Relaxed crystal structures

CrTi3O8 (Cmmm), relaxed in r2SCAN:
{"group": "Cmmm", "cell": {"a": 6.419, "b": 6.448, "c": 5.889}, "sites": [["Cr", "2a", 0, 0, 0], ["Ti", "2d", 0, 0, 0.5], ["Ti", "4l", 0, 0.5, 0.2495], ["O", "4g", 0.2973, 0, 0], ["O", "4h", 0.3044, 0, 0.5], ["O", "8n", 0, 0.1955, 0.246]]}

Ti3VO8 (Cmmm), relaxed in r2SCAN:
{"group": "Cmmm", "cell": {"a": 6.436, "b": 6.47, "c": 5.903}, "sites": [["V", "2a", 0, 0, 0], ["Ti", "2d", 0, 0, 0.5], ["Ti", "4l", 0, 0.5, 0.2508], ["O", "4g", 0.2974, 0, 0], ["O", "4h", 0.3051, 0, 0.5], ["O", "8n", 0, 0.1965, 0.2491]]}

Ge3VO8 (Cmmm), relaxed in r2SCAN:
{"group": "Cmmm", "cell": {"a": 6.259, "b": 6.226, "c": 5.808}, "sites": [["V", "2a", 0, 0, 0], ["Ge", "2d", 0, 0, 0.5], ["Ge", "4l", 0, 0.5, 0.2519], ["O", "4g", 0.3067, 0, 0], ["O", "4h", 0.3049, 0, 0.5], ["O", "8n", 0, 0.196, 0.2537]]}

CrGe3O8 (Cmmm), relaxed in r2SCAN:
{"group": "Cmmm", "cell": {"a": 6.226, "b": 6.224, "c": 5.786}, "sites": [["Cr", "2a", 0, 0, 0], ["Ge", "2d", 0, 0, 0.5], ["Ge", "4l", 0, 0.5, 0.2514], ["O", "4g", 0.305, 0, 0], ["O", "4h", 0.3051, 0, 0.5], ["O", "8n", 0, 0.1959, 0.2523]]}

RhGe3O8 (Cmmm), relaxed in r2SCAN:
{"group": "Cmmm", "cell": {"a": 6.27, "b": 6.248, "c": 5.886}, "sites": [["Rh", "2a", 0, 0, 0], ["Ge", "2d", 0, 0, 0.5], ["Ge", "4l", 0, 0.5, 0.2547], ["O", "4g", 0.3114, 0, 0], ["O", "4h", 0.3056, 0, 0.5], ["O", "8n", 0, 0.198, 0.2606]]}

Ti3VO8 (C222), relaxed in r2SCAN:
{"group": "C222", "cell": {"a": 5.329, "b": 9.459, "c": 5.354}, "sites": [["V", "2a", 0, 0, 0], ["Ti", "2c", 0.5, 0, 0.5], ["Ti", "4k", 0.25, 0.25, 0.7496], ["O", "4g", 0, 0.2047, 0], ["O", "4h", 0, 0.2915, 0.5], ["O", "8l", 0.248, 0.0405, 0.751]]}

Ge3VO8 (Pmmm), relaxed in r2SCAN:
{"group": "Pmmm", "cell": {"a": 6.256, "b": 6.26, "c": 2.888}, "sites": [["V", "1a", 0, 0, 0], ["Ge", "1f", 0.5, 0.5, 0], ["Ge", "1d", 0.5, 0, 0.5], ["Ge", "1g", 0, 0.5, 0.5], ["O", "2i", 0.3064, 0, 0], ["O", "2k", 0.196, 0.5, 0], ["O", "2n", 0, 0.2, 0.5], ["O", "2p", 0.5, 0.3047, 0.5]]}

Pt3VO8 (P2/m), relaxed in r2SCAN:
{"group": "P2/m", "cell": {"a": 4.464, "b": 6.218, "c": 4.564, "beta": 89.86}, "sites": [["V", "1a", 0, 0, 0], ["Pt", "1b", 0, 0.5, 0], ["Pt", "2l", 0.5, 0.2483, 0.5], ["O", "2m", 0.2839, 0, 0.3173], ["O", "2n", 0.2744, 0.5, 0.3418], ["O", "4o", 0.7947, 0.2408, 0.1724]]}

Pt3CrO8 (P2/m), relaxed in r2SCAN:
{"group": "P2/m", "cell": {"a": 4.432, "b": 6.203, "c": 4.57, "beta": 89.91}, "sites": [["Cr", "1a", 0, 0, 0], ["Pt", "1b", 0, 0.5, 0], ["Pt", "2l", 0.5, 0.2476, 0.5], ["O", "2m", 0.2809, 0, 0.3214], ["O", "2n", 0.2741, 0.5, 0.3411], ["O", "4o", 0.7887, 0.2422, 0.1686]]}

Pt3VO8 (C2/m), relaxed in r2SCAN:
{"group": "C2/m", "cell": {"a": 8.901, "b": 6.22, "c": 6.375, "beta": 134.14}, "sites": [["V", "2a", 0, 0, 0], ["Pt", "2b", 0, 0.5, 0], ["Pt", "4h", 0.5, 0.248, 0.5], ["O", "4i", 0.3007, 0, 0.3148], ["O", "4i", 0.8076, 0, 0.3436], ["O", "8j", 0.983, 0.2418, 0.172]]}

Pt3VO8 (P-3m1), relaxed in r2SCAN:
{"group": "P-3m1", "cell": {"a": 6.15, "c": 4.423}, "sites": [["V", "1a", 0, 0, 0], ["Pt", "3e", 0.5, 0, 0], ["O", "6i", 0.1619, 0.3238, 0.2108], ["O", "2d", "2/3", "1/3", 0.2159]]}
